Relaxed structures: PbTiO3/NaSbO3 on La0.5Y0.5GaO3(001)

Each layer is strained to the substrate's lattice, and an alloy is one ordered cell. In a superlattice, the layers' middles were held while the interfaces relaxed.

Bulk PbTiO3, strained in its (001) plane, started from a⁻a⁻c⁺ tilts (PbTiO3), relaxed in r2SCAN:
{"group": "Pnma", "cell": {"a": 5.441, "b": 8.044, "c": 5.441}, "sites": [["O", "4c", 0, 0.25, 0.9998], ["O", "8d", 0.2266, 0.5002, 0.7266], ["Pb", "4c", 0, 0.25, 0.5002], ["Ti", "4a", 0, 0, 0]]}

Bulk PbTiO3, strained in its (001) plane, started from a⁻a⁻c⁻ tilts (PbTiO3), relaxed in r2SCAN:
{"group": "I4/mcm", "cell": {"a": 5.441, "c": 8.045}, "sites": [["O", "4a", 0, 0, 0.25], ["O", "8h", 0.2222, 0.2778, 0], ["Pb", "4b", 0, 0.5, 0.25], ["Ti", "4c", 0, 0, 0]]}

A superlattice of the two layers (11 Na, 72 O, 13 Pb, 11 Sb and 13 Ti atoms), relaxed in r2SCAN:
120
Lattice="5.441 0 0 0 5.441 0 0 -0.0013 47.244" pbc="T T T"
Sb 0.008 5.416 0.023
Ti 2.708 2.691 0.117
O 3.888 1.169 0.179
O 4.26 3.869 0.182
O 0.428 0.094 1.944
Na 5.429 2.565 1.868
O 2.353 2.784 1.935
Na 2.747 5.272 1.868
O 3.818 1.095 3.516
O 4.342 3.82 3.507
Sb 2.726 2.713 3.858
Sb 5.435 5.435 3.855
O 1.109 1.595 4.186
O 1.61 4.313 4.181
Na 2.68 0.197 5.753
O 3.204 2.591 5.765
Na 0.041 2.92 5.756
O 4.959 5.308 5.765
O 1.112 1.6 7.328
O 1.609 4.321 7.328
Sb 0 0 7.672
Sb 2.72 2.72 7.672
O 3.832 1.12 8.016
O 4.329 3.841 8.016
O 0.476 0.124 9.59
Na 5.402 2.519 9.59
O 2.244 2.845 9.59
Na 2.759 5.24 9.59
O 3.832 1.12 11.164
O 4.329 3.841 11.164
Sb 0 0 11.508
Sb 2.72 2.72 11.508
O 1.112 1.6 11.852
O 1.609 4.321 11.852
Na 2.682 0.201 13.426
O 3.197 2.596 13.426
Na 0.039 2.922 13.426
O 4.965 5.317 13.426
O 1.108 1.602 14.991
O 1.61 4.325 15.018
Sb 5.434 0.004 15.339
Sb 2.721 2.718 15.338
O 3.822 1.114 15.676
O 4.33 3.838 15.686
O 0.436 0.156 17.256
Na 5.414 2.54 17.266
O 2.265 2.802 17.253
Na 2.737 5.243 17.253
O 3.796 1.09 18.909
O 4.322 3.837 18.859
Sb 2.708 2.716 19.176
Sb 5.437 5.439 19.175
O 1.626 4.352 19.361
O 1.065 1.643 19.502
O 3.009 2.726 21.122
O 5.207 5.335 21.128
Pb 2.73 0.071 21.325
Na 0.011 2.825 21.351
O 1.254 1.433 23.01
Ti 0.028 0.069 23.144
Ti 2.768 2.789 23.142
O 1.402 4.121 23.075
O 3.965 1.25 23.24
O 4.132 4.003 23.258
O 2.609 2.666 25.139
Pb 0.062 2.821 25.117
O 0.074 5.423 25.137
Pb 2.777 0.095 25.16
Ti 0.038 0.054 27.143
O 4.177 1.44 27.112
Ti 2.737 2.775 27.143
O 3.953 4.175 27.108
O 1.489 1.201 27.193
O 1.204 3.91 27.168
Pb 0.02 2.771 29.147
Pb 2.754 0.047 29.156
O 2.728 2.703 29.152
O 5.411 5.409 29.153
Ti 0 -0.001 31.154
O 3.93 1.209 31.154
O 1.209 1.511 31.154
Ti 2.72 2.72 31.154
O 4.232 3.929 31.154
O 1.511 4.231 31.154
O 0 -0.001 33.165
Pb 2.72 -0.001 33.165
Pb 0 2.72 33.165
O 2.72 2.72 33.165
Ti 0 -0.001 35.177
O 1.511 1.208 35.177
O 4.232 1.511 35.176
Ti 2.72 2.72 35.177
O 1.209 3.929 35.177
O 3.93 4.231 35.176
O 0 -0.001 37.188
Pb 2.721 -0.001 37.188
Pb 0 2.72 37.188
O 2.721 2.72 37.188
Ti 0.026 5.413 39.148
O 3.928 1.232 39.213
O 1.177 1.543 39.175
Ti 2.734 2.686 39.231
O 4.209 3.973 39.217
O 1.501 4.263 39.168
O 0.043 0.029 41.211
Pb 0.056 2.66 41.194
O 2.636 2.766 41.169
Pb 2.756 5.366 41.192
O 4.173 1.483 43.137
O 3.952 4.225 43.138
Ti 0.011 5.41 43.124
O 1.414 1.313 43.267
Ti 2.758 2.69 43.293
O 1.256 4.024 43.268
Pb 0.025 2.7 45.182
O 2.852 2.736 45.193
Pb 2.732 5.415 45.174
O 5.251 0 45.266
O 1.192 1.531 47.039
O 1.549 4.229 47.037
